Relaxed structures from a DFT study of a Ga dangling bond (backed by two As and one O) near the interface of Al2O3 on Ga-terminated GaAs(001)

They can include metastable forms and reference structures, such as a clean host or a free molecule. Learned potentials proposed many of the starting structures, and made any amorphous part.

A periodic cell (Al56As48Ga56HO95, charge -1), relaxed in r2SCAN:
256
Lattice="11.3358 0 0 0 11.3358 0 -0.0466 0.1965 31.2178" pbc="T T T"
Ga 8.718 8.731 0.198
Ga 2.544 8.845 0.208
Ga 8.184 2.725 0.281
O 1.774 4.111 0.251
Ga 5.801 5.49 0.35
Ga 5.264 0.465 0.512
Ga 2.826 2.878 1.029
As 9.829 4.286 1.403
As 1.263 7.162 1.483
As 7.073 7.27 1.481
As 4.08 10.055 1.713
As 9.963 10.15 1.702
As 1.275 1.286 1.852
As 6.971 1.445 1.892
As 4.362 4.425 1.965
Ga 8.463 5.744 2.917
Ga 11.257 2.934 2.988
Ga 2.688 5.837 3.037
Ga 5.601 8.603 2.993
Ga 11.271 8.572 3.019
Ga 8.463 11.331 3.185
Ga 2.751 0.052 3.271
Ga 5.704 2.96 3.337
As 9.856 7.133 4.444
As 9.84 1.551 4.503
As 1.324 4.348 4.463
As 4.16 7.222 4.465
As 6.988 9.95 4.539
As 4.204 1.502 4.62
As 7.14 4.43 4.573
As 1.322 9.929 4.574
Ga 11.256 0.095 5.901
Ga 2.74 2.945 5.934
Ga 5.592 5.799 5.89
Ga 11.266 5.753 5.901
Ga 8.44 8.528 5.903
Ga 5.623 0.072 5.984
Ga 8.482 2.944 5.97
Ga 2.778 8.582 5.966
As 4.192 4.364 7.328
As 9.85 9.992 7.318
As 1.338 1.495 7.354
As 7.044 1.52 7.369
As 9.884 4.349 7.383
As 1.349 7.158 7.359
As 7.007 7.164 7.366
As 4.187 10.001 7.388
Ga 8.463 0.079 8.748
Ga 2.761 0.083 8.78
Ga 5.596 2.934 8.758
Ga 11.269 2.908 8.78
Ga 8.428 5.739 8.774
Ga 2.785 5.764 8.759
Ga 5.609 8.592 8.788
Ga 11.275 8.602 8.761
As 4.193 1.501 10.181
As 9.857 1.476 10.208
As 1.369 4.333 10.151
As 7.013 4.328 10.215
As 4.177 7.189 10.209
As 9.84 7.183 10.174
As 1.355 10 10.227
As 7.048 10.019 10.172
Ga 11.295 5.765 11.537
Ga 5.636 0.084 11.584
Ga 11.285 0.092 11.648
Ga 2.752 2.913 11.564
Ga 8.405 2.86 11.621
Ga 5.607 5.786 11.612
Ga 8.435 8.602 11.603
Ga 2.773 8.589 11.673
As 9.896 4.312 12.917
As 1.378 1.532 13.05
As 4.147 4.341 12.951
As 1.324 7.123 13.047
As 6.986 7.251 13.042
As 4.256 10.034 13.04
As 6.991 1.453 13.099
As 9.873 9.973 13.052
Ga 8.487 5.758 14.235
Ga 2.885 0.162 14.429
Ga 5.489 2.942 14.396
Ga 11.275 2.981 14.433
Ga 2.773 5.696 14.44
Ga 11.305 8.585 14.494
Ga 8.43 11.31 14.495
Ga 5.546 8.604 14.591
As 6.993 4.438 15.57
As 9.871 1.487 15.798
As 9.832 7.039 15.821
As 1.582 9.967 15.774
As 4.002 7.181 15.893
As 4.119 1.644 15.987
As 1.356 4.31 15.955
As 7.083 9.95 16.09
Ga 8.222 2.892 16.884
Ga 0.224 0.19 16.97
Ga 5.621 5.809 17.039
Ga 5.81 0.396 17.222
Ga 0.161 5.974 17.319
Ga 8.207 8.014 17.343
Ga 2.38 2.72 17.602
Ga 2.65 8.575 17.675
O 6.991 1.78 17.881
O 0.905 7.676 17.901
H 5.034 4.744 18.037
O 6.667 7.147 17.951
O 1.287 1.235 18.188
O 8.705 3.697 18.449
O 11.166 10.404 18.423
O 4.315 8.394 18.639
O 4.783 11.232 18.69
Al 11.107 8.697 18.809
O 11.254 5.083 18.924
O 9.43 7.998 18.86
O 2.825 3.884 19.001
O 2.317 9.979 19.218
Al 7.543 2.43 19.496
Al 5.819 7.616 19.538
Al 1.118 11.29 19.556
Al 10.029 3.872 19.674
Al 4.02 9.748 19.787
Al 5.206 0.788 20.11
O 6.389 3.776 20.079
Al 4.385 4.046 20.083
Al 1.384 4.75 20.125
O 4.918 6.056 20.217
O 6.919 0.755 20.313
O 9.134 2.302 20.302
O 0.342 3.164 20.345
O 1.883 6.598 20.283
O 7.343 6.905 20.401
O 6.078 9.305 20.424
Al 8.883 7.683 20.581
O -0.014 8.596 20.586
O 4.351 2.231 20.696
Al 7.237 5.194 20.809
O 10.898 11.28 20.767
O 9.049 4.907 20.858
O 1.859 0.882 21.002
Al 3.466 6.694 21.044
O 8.74 9.364 21.11
O 3.838 8.445 21.16
Al 7.332 10.498 21.199
O 4.281 11.013 21.185
O 3.083 4.653 21.276
Al 9.74 1.125 21.353
Al 0.574 7.07 21.413
Al 10.409 9.8 21.588
Al 0.902 2.209 21.67
O 0.314 5.285 21.653
Al 3.388 1.185 21.833
O 9.893 7.128 22.044
O 8.566 0.242 22.221
Al 5.017 9.276 22.254
Al 9.996 5.253 22.395
O 6.763 5.203 22.525
O 10.772 1.843 22.617
O 2.173 2.735 22.818
O 6.468 10.327 22.834
O 3.546 6.551 22.915
Al 2.983 4.482 23.037
O 1.053 7.675 23.022
O 6.038 7.869 23.027
O 6.671 2.105 23.262
O 9.024 3.845 23.307
Al 5.392 6.181 23.327
O 10.763 9.688 23.315
O 3.99 0.843 23.467
Al 7.233 3.788 23.512
O 4.634 4.369 23.619
O 3.722 9.4 23.608
Al 7.661 0.339 23.756
Al 10.647 7.613 23.834
Al 2.645 7.913 23.809
Al 9.847 2.452 24.005
O 10.638 5.815 24.026
Al 7.142 8.847 24.089
O 1.492 0.684 24.284
Al 5.341 1.607 24.287
Al 0.379 10.662 24.477
Al 3.08 10.889 24.475
Al 1.547 2.57 24.622
O 2.032 4.441 24.561
O 8.252 10.177 24.554
O 8.773 7.797 24.673
O 8.764 1.386 24.832
O 11.164 3.082 24.957
O 1.76 9.681 25.029
O 5.303 6.283 25.077
O 6.429 0.485 25.21
O 6.825 4.21 25.158
Al 5.017 4.447 25.413
Al 10.873 4.801 25.407
O 4.691 2.639 25.527
O 2.323 7.175 25.478
Al 9.474 9.374 25.515
O 11.017 8.166 25.572
O 6.114 8.951 25.621
O 10.593 10.776 25.814
O 3.992 11.391 25.948
Al 2.249 5.454 26.033
O 9.391 5.126 26.327
Al 5.858 7.329 26.345
Al 1.33 8.454 26.252
Al 7.805 1.14 26.425
O 2.041 2.314 26.375
Al 5.658 10.518 26.391
Al 8.958 7.084 26.51
Al 3.712 1.728 26.623
O 3.765 4.855 26.642
Al 7.609 4.558 26.726
O 0.627 5.232 26.74
O 7.336 6.49 26.817
O 7.932 2.773 27.034
O 8.851 8.887 27.092
Al 10.556 11.096 27.546
O 4.627 7.224 27.59
O 6.707 11.478 27.61
O 9.096 0.693 27.791
Al 0.872 2.295 27.781
O 6.048 4.51 27.797
O 2.109 8.992 27.763
O 4.837 9.829 27.859
O 0.737 0.54 27.969
O 10.681 3.159 27.984
O 9.942 6.907 28.001
Al 10.397 5.166 28.114
O 4.349 1.663 28.239
Al 4.505 5.529 28.267
Al 9.024 2.631 28.431
Al 3.76 8.518 28.414
O 11.014 9.671 28.443
O 8.62 4.503 28.735
Al 9.651 8.545 28.772
Al 4.811 11.293 28.805
Al 1.424 10.326 28.915
O 1.876 2.844 29.117
O 2.99 5.42 29.063
Al 7.693 11.444 29.234
Al 6.942 4.825 29.302
O 3.02 11.277 29.306
Al 3.125 1.705 29.565
O 0.091 5.333 29.595
O 5.66 5.987 29.743
O 8.435 9.832 29.705
Al 1.716 4.583 29.796
O 8.265 1.842 29.87
O 3.566 8.474 30.097
O 6.01 11.435 30.096
O 9.793 7.727 30.475
O 1.137 10.081 30.658
O 6.922 4.213 30.943
Ga 11.225 0.339 31.093
O 3.943 1.965 31.076
Ga 10.865 6.264 31.158

A periodic cell (Al56As48Ga56HO95, net moment 1 μB), relaxed in r2SCAN:
256
Lattice="11.3358 0 0 0 11.3358 0 -0.0466 0.1965 31.2178" pbc="T T T"
Ga 8.662 8.692 0.167
Ga 2.581 8.809 0.237
Ga 0.105 11.277 0.244
Ga 8.175 2.74 0.276
O 1.742 4.099 0.257
Ga 5.795 5.496 0.332
Ga 5.27 0.474 0.5
Ga 2.864 2.91 0.996
As 9.816 4.297 1.394
As 1.26 7.151 1.479
As 7.059 7.264 1.489
As 4.102 10.055 1.707
As 9.882 10.07 1.733
As 1.322 1.344 1.903
As 6.964 1.463 1.886
As 4.37 4.445 1.966
Ga 8.457 5.745 2.923
Ga 11.217 2.97 2.999
Ga 2.692 5.844 3.047
Ga 11.293 8.542 3.046
Ga 5.607 8.605 3.009
Ga 8.443 0.041 3.205
Ga 5.701 2.969 3.34
Ga 2.779 11.351 3.289
As 9.848 7.129 4.448
As 9.843 1.562 4.511
As 1.326 4.35 4.458
As 4.161 7.228 4.47
As 6.994 9.956 4.54
As 4.199 1.509 4.615
As 7.136 4.436 4.576
As 1.318 9.929 4.58
Ga 11.257 0.1 5.916
Ga 2.736 2.947 5.944
Ga 5.591 5.803 5.902
Ga 11.267 5.752 5.91
Ga 8.442 8.535 5.916
Ga 5.62 0.077 5.989
Ga 8.475 2.953 5.981
Ga 2.78 8.581 5.978
As 4.189 4.366 7.327
As 9.85 9.997 7.321
As 1.337 1.5 7.358
As 7.04 1.524 7.368
As 9.882 4.352 7.385
As 1.348 7.159 7.359
As 7.007 7.17 7.367
As 4.186 10.005 7.388
Ga 2.762 0.086 8.789
Ga 8.459 0.083 8.755
Ga 5.593 2.938 8.765
Ga 11.267 2.912 8.789
Ga 8.428 5.745 8.783
Ga 2.784 5.766 8.767
Ga 5.608 8.596 8.796
Ga 11.275 8.604 8.769
As 4.192 1.505 10.183
As 9.854 1.48 10.207
As 1.368 4.337 10.153
As 7.012 4.332 10.214
As 4.176 7.192 10.208
As 9.839 7.187 10.175
As 1.355 10.003 10.226
As 7.046 10.022 10.173
Ga 11.294 5.768 11.543
Ga 5.634 0.088 11.59
Ga 2.75 2.917 11.57
Ga 8.403 2.864 11.626
Ga 5.605 5.789 11.617
Ga 8.434 8.606 11.609
Ga 11.283 0.095 11.652
Ga 2.772 8.592 11.678
As 9.894 4.315 12.917
As 1.376 1.535 13.049
As 4.146 4.345 12.951
As 1.324 7.127 13.048
As 6.984 7.254 13.042
As 4.254 10.036 13.04
As 6.99 1.457 13.099
As 9.873 9.976 13.052
Ga 8.486 5.76 14.238
Ga 2.883 0.164 14.431
Ga 5.487 2.946 14.399
Ga 11.273 2.984 14.436
Ga 2.772 5.7 14.443
Ga 11.304 8.588 14.497
Ga 8.429 11.314 14.496
Ga 5.544 8.608 14.595
As 6.991 4.441 15.57
As 9.869 1.491 15.798
As 9.832 7.042 15.82
As 1.581 9.97 15.775
As 4.001 7.185 15.894
As 4.118 1.646 15.986
As 1.355 4.313 15.954
As 7.083 9.953 16.087
Ga 8.219 2.894 16.885
Ga 0.221 0.192 16.97
Ga 5.62 5.813 17.04
Ga 5.809 0.397 17.221
Ga 0.16 5.977 17.32
Ga 8.208 8.017 17.343
Ga 2.379 2.721 17.6
Ga 2.648 8.577 17.676
O 6.989 1.781 17.882
O 6.667 7.151 17.95
O 0.903 7.679 17.9
H 5.034 4.747 18.037
O 1.286 1.238 18.186
O 11.163 10.409 18.425
O 8.703 3.697 18.451
O 4.314 8.393 18.642
O 4.785 11.229 18.689
Al 11.106 8.702 18.81
O 11.252 5.086 18.924
O 9.429 8.004 18.861
O 2.825 3.884 18.998
O 2.314 9.981 19.216
Al 7.543 2.433 19.496
Al 5.82 7.617 19.537
Al 1.116 11.292 19.554
Al 10.028 3.875 19.674
Al 4.015 9.749 19.786
Al 5.209 0.787 20.107
O 6.388 3.778 20.08
Al 4.386 4.045 20.079
Al 1.384 4.751 20.121
O 4.921 6.059 20.218
O 6.921 0.754 20.316
O 9.132 2.307 20.307
O 0.34 3.168 20.345
O 1.883 6.599 20.279
O 7.343 6.909 20.401
O 6.075 9.305 20.436
Al 8.883 7.686 20.581
O -0.017 8.598 20.588
O 4.353 2.23 20.693
Al 7.236 5.197 20.807
O 10.898 11.282 20.772
O 9.049 4.911 20.86
O 1.858 0.883 21.002
Al 3.467 6.695 21.038
O 8.739 9.365 21.116
O 3.83 8.446 21.163
Al 7.334 10.5 21.201
O 4.282 11.013 21.185
O 3.083 4.653 21.271
Al 9.74 1.128 21.354
Al 0.578 7.073 21.41
Al 10.408 9.802 21.591
Al 0.901 2.21 21.667
O 0.316 5.289 21.656
Al 3.389 1.183 21.826
O 9.892 7.133 22.051
O 8.569 0.244 22.228
Al 5.02 9.277 22.245
Al 9.997 5.258 22.394
O 6.762 5.206 22.525
O 10.772 1.845 22.622
O 2.168 2.739 22.818
O 6.472 10.329 22.842
O 3.546 6.55 22.912
Al 2.979 4.481 23.03
O 1.054 7.681 23.021
O 6.038 7.871 23.03
O 6.676 2.107 23.261
O 9.025 3.851 23.314
Al 5.392 6.184 23.321
O 10.754 9.69 23.326
O 3.989 0.846 23.464
Al 7.234 3.792 23.507
O 4.63 4.367 23.615
O 3.726 9.402 23.607
Al 7.66 0.346 23.757
Al 10.651 7.616 23.829
Al 2.651 7.914 23.797
Al 9.845 2.454 24.006
O 10.639 5.82 24.03
Al 7.139 8.859 24.084
O 1.493 0.687 24.283
Al 5.338 1.618 24.277
Al 0.382 10.668 24.475
Al 3.082 10.89 24.465
Al 1.543 2.569 24.617
O 2.032 4.437 24.563
O 8.248 10.189 24.568
O 8.774 7.806 24.68
O 8.762 1.394 24.844
O 11.162 3.08 24.965
O 1.761 9.688 25.024
O 5.299 6.28 25.076
O 6.421 0.495 25.214
O 6.817 4.204 25.157
Al 5.005 4.45 25.404
Al 10.872 4.8 25.404
O 4.678 2.643 25.521
O 2.327 7.179 25.474
Al 9.48 9.382 25.507
O 11.018 8.167 25.575
O 6.112 8.954 25.62
O 10.61 10.779 25.829
O 3.985 11.389 25.948
Al 2.247 5.457 26.023
Al 1.334 8.458 26.238
O 9.391 5.123 26.334
Al 5.854 7.331 26.338
Al 7.792 1.149 26.423
O 2.028 2.295 26.383
Al 5.649 10.52 26.377
Al 8.962 7.093 26.501
Al 3.706 1.726 26.613
O 3.758 4.859 26.649
Al 7.603 4.565 26.713
O 0.628 5.229 26.743
O 7.339 6.499 26.814
O 7.924 2.778 27.05
O 8.87 8.906 27.097
O 4.618 7.228 27.585
Al 10.539 11.083 27.557
O 6.681 11.491 27.618
O 9.075 0.679 27.805
Al 0.866 2.301 27.783
O 6.054 4.522 27.802
O 2.094 9.009 27.761
O 4.834 9.833 27.857
O 10.677 3.161 27.996
O 9.945 6.911 27.996
O 0.685 0.56 28.058
Al 10.403 5.171 28.104
O 4.351 1.677 28.229
Al 4.513 5.533 28.263
Al 9.019 2.652 28.437
Al 3.752 8.529 28.397
O 11.011 9.687 28.501
O 8.633 4.51 28.758
Al 9.654 8.541 28.766
Al 4.835 11.311 28.78
Al 1.427 10.341 28.923
O 1.865 2.841 29.128
O 3.034 5.389 29.115
Al 7.699 11.448 29.223
Al 6.955 4.853 29.295
O 3.024 11.285 29.298
Al 3.134 1.713 29.547
O 0.102 5.345 29.587
O 5.688 6.028 29.736
O 8.425 9.832 29.711
Al 1.719 4.581 29.799
O 8.324 1.832 29.895
O 3.534 8.47 30.078
O 6.017 11.454 30.092
O 9.783 7.72 30.472
O 1.167 10.113 30.7
O 6.905 4.21 30.928
O 3.94 1.97 31.068
Ga 10.86 6.259 31.145

A periodic cell (Al56As48Ga56HO95, charge +1), relaxed in r2SCAN:
256
Lattice="11.3358 0 0 0 11.3358 0 -0.0466 0.1965 31.2178" pbc="T T T"
Ga 8.618 8.653 0.124
Ga 2.631 8.751 0.247
Ga 8.164 2.75 0.263
O 1.721 4.081 0.254
Ga 5.795 5.506 0.308
Ga 5.278 0.474 0.486
Ga 0.336 11.001 0.693
Ga 2.919 2.946 0.946
As 9.8 4.307 1.381
As 1.253 7.138 1.474
As 7.047 7.266 1.493
As 4.112 10.056 1.698
As 9.798 10.015 1.756
As 1.358 1.417 1.931
As 6.957 1.474 1.877
As 4.384 4.47 1.967
Ga 8.448 5.746 2.923
Ga 11.171 3.009 3.017
Ga 5.606 8.61 3.023
Ga 2.693 5.849 3.057
Ga 11.303 8.508 3.079
Ga 8.417 0.085 3.238
Ga 5.701 2.975 3.34
Ga 2.802 11.334 3.306
As 9.845 1.572 4.524
As 1.326 4.352 4.456
As 9.834 7.121 4.455
As 4.16 7.232 4.473
As 6.991 9.96 4.545
As 4.197 1.52 4.613
As 7.132 4.442 4.577
As 1.315 9.932 4.584
Ga 11.257 0.103 5.934
Ga 5.588 5.807 5.912
Ga 11.267 5.752 5.922
Ga 8.438 8.541 5.932
Ga 5.613 0.081 5.999
Ga 2.73 2.949 5.956
Ga 8.466 2.963 5.994
Ga 2.781 8.581 5.99
As 4.186 4.369 7.327
As 9.848 10.001 7.325
As 1.335 1.503 7.363
As 7.034 1.529 7.368
As 9.879 4.356 7.388
As 1.345 7.162 7.36
As 7.003 7.173 7.37
As 4.183 10.009 7.39
Ga 2.76 0.089 8.8
Ga 8.453 0.087 8.762
Ga 5.588 2.942 8.774
Ga 11.263 2.916 8.799
Ga 8.425 5.75 8.792
Ga 2.781 5.768 8.774
Ga 5.605 8.599 8.804
Ga 11.272 8.606 8.779
As 4.19 1.508 10.185
As 9.85 1.483 10.207
As 1.365 4.34 10.154
As 7.008 4.335 10.214
As 4.172 7.195 10.208
As 9.836 7.191 10.177
As 1.352 10.005 10.227
As 7.042 10.025 10.174
Ga 11.291 5.771 11.549
Ga 5.631 0.09 11.596
Ga 2.747 2.919 11.575
Ga 8.399 2.866 11.631
Ga 5.602 5.792 11.621
Ga 8.43 8.609 11.614
Ga 11.279 0.097 11.657
Ga 2.769 8.593 11.684
As 9.891 4.317 12.916
As 1.372 1.538 13.048
As 4.143 4.348 12.951
As 1.321 7.128 13.048
As 6.98 7.255 13.041
As 4.251 10.037 13.04
As 6.988 1.459 13.099
As 9.87 9.978 13.051
Ga 8.482 5.762 14.238
Ga 2.879 0.164 14.432
Ga 5.484 2.948 14.4
Ga 11.269 2.987 14.437
Ga 2.77 5.701 14.445
Ga 11.302 8.59 14.499
Ga 8.427 11.315 14.497
Ga 5.54 8.609 14.598
As 6.989 4.442 15.568
As 9.866 1.492 15.795
As 9.83 7.042 15.816
As 1.578 9.97 15.772
As 3.998 7.186 15.894
As 4.116 1.645 15.982
As 1.353 4.314 15.951
As 7.082 9.952 16.084
Ga 8.216 2.894 16.882
Ga 0.218 0.193 16.967
Ga 5.618 5.813 17.04
Ga 5.808 0.396 17.217
Ga 0.158 5.979 17.317
Ga 8.207 8.017 17.341
Ga 2.376 2.719 17.596
Ga 2.645 8.576 17.677
O 6.986 1.78 17.879
O 6.666 7.152 17.945
O 0.9 7.681 17.895
H 5.033 4.744 18.034
O 1.285 1.237 18.181
O 8.701 3.695 18.447
O 11.161 10.411 18.423
O 4.313 8.39 18.642
O 4.786 11.224 18.685
Al 11.103 8.704 18.807
O 11.251 5.087 18.92
O 9.427 8.007 18.857
O 2.824 3.882 18.991
O 2.312 9.979 19.21
Al 7.543 2.433 19.492
Al 5.821 7.616 19.533
Al 1.115 11.291 19.548
Al 10.026 3.875 19.669
Al 4.013 9.748 19.781
Al 5.212 0.784 20.101
O 6.388 3.777 20.076
Al 4.387 4.042 20.07
Al 1.384 4.75 20.113
O 4.925 6.059 20.214
O 6.923 0.751 20.314
O 9.13 2.308 20.307
O 0.338 3.169 20.341
O 1.882 6.599 20.271
O 7.345 6.91 20.397
O 6.072 9.303 20.44
Al 8.884 7.686 20.578
O -0.019 8.598 20.587
O 4.354 2.227 20.686
Al 7.235 5.198 20.799
O 10.899 11.281 20.773
O 9.049 4.912 20.857
O 1.858 0.883 20.996
Al 3.467 6.693 21.027
O 8.738 9.364 21.118
O 3.823 8.446 21.162
Al 7.335 10.5 21.198
O 4.283 11.011 21.181
O 3.084 4.653 21.261
Al 9.74 1.128 21.35
Al 0.581 7.074 21.402
Al 10.406 9.802 21.591
Al 0.9 2.209 21.659
O 0.32 5.291 21.655
Al 3.39 1.181 21.815
O 9.892 7.134 22.052
O 8.572 0.244 22.229
Al 5.022 9.277 22.234
Al 9.999 5.26 22.388
O 6.762 5.206 22.52
O 10.773 1.845 22.62
O 2.165 2.741 22.812
O 6.474 10.329 22.843
O 3.546 6.545 22.906
Al 2.975 4.479 23.018
O 1.056 7.684 23.015
O 6.037 7.872 23.028
O 6.681 2.105 23.255
O 9.027 3.854 23.316
Al 5.392 6.184 23.309
O 10.746 9.689 23.333
O 3.987 0.848 23.457
Al 7.236 3.793 23.496
O 4.627 4.361 23.605
O 3.729 9.402 23.603
Al 7.659 0.351 23.752
Al 10.655 7.616 23.82
Al 2.657 7.912 23.781
Al 9.845 2.454 24.001
O 10.639 5.822 24.03
Al 7.137 8.867 24.074
O 1.494 0.69 24.276
Al 5.336 1.626 24.262
Al 0.383 10.673 24.469
Al 3.082 10.89 24.452
Al 1.54 2.566 24.605
O 2.033 4.433 24.559
O 8.243 10.197 24.576
O 8.775 7.812 24.68
O 8.76 1.399 24.848
O 11.161 3.076 24.966
O 1.761 9.693 25.019
O 6.809 4.196 25.15
O 5.296 6.274 25.068
O 6.416 0.503 25.213
Al 4.995 4.449 25.388
Al 10.873 4.797 25.397
O 4.67 2.644 25.512
O 2.331 7.181 25.468
Al 9.486 9.387 25.493
O 11.019 8.165 25.574
O 6.112 8.954 25.615
O 10.622 10.78 25.835
O 3.98 11.384 25.943
Al 2.247 5.459 26.008
Al 1.337 8.461 26.223
O 9.392 5.116 26.336
Al 5.854 7.329 26.325
Al 7.782 1.157 26.415
O 2.019 2.281 26.382
Al 5.641 10.519 26.358
Al 8.969 7.098 26.486
Al 3.701 1.72 26.597
Al 7.598 4.568 26.693
O 3.754 4.86 26.65
O 0.63 5.225 26.741
O 7.344 6.503 26.805
O 7.92 2.782 27.06
O 8.89 8.919 27.097
O 4.613 7.226 27.574
Al 10.526 11.072 27.56
O 6.66 11.499 27.62
O 9.059 0.665 27.811
Al 0.861 2.301 27.775
O 6.064 4.53 27.803
O 2.082 9.018 27.758
O 4.833 9.833 27.848
O 10.678 3.161 27.999
O 9.95 6.911 27.987
O 0.654 0.57 28.106
Al 10.411 5.171 28.089
O 4.349 1.678 28.215
Al 4.524 5.531 28.253
Al 9.019 2.666 28.439
Al 3.749 8.534 28.371
O 11.012 9.698 28.541
O 8.652 4.513 28.78
Al 9.664 8.534 28.752
Al 4.859 11.321 28.753
Al 1.427 10.354 28.922
O 1.857 2.831 29.131
O 3.085 5.347 29.162
Al 7.704 11.448 29.205
Al 6.972 4.875 29.285
O 3.025 11.282 29.294
Al 3.139 1.711 29.525
O 0.118 5.352 29.574
O 5.722 6.067 29.724
O 8.419 9.83 29.709
Al 1.725 4.572 29.793
O 8.366 1.824 29.91
O 3.524 8.447 30.053
O 6.023 11.462 30.085
O 9.78 7.712 30.463
O 1.187 10.132 30.732
O 6.889 4.209 30.912
O 3.943 1.969 31.051
Ga 10.857 6.249 31.125
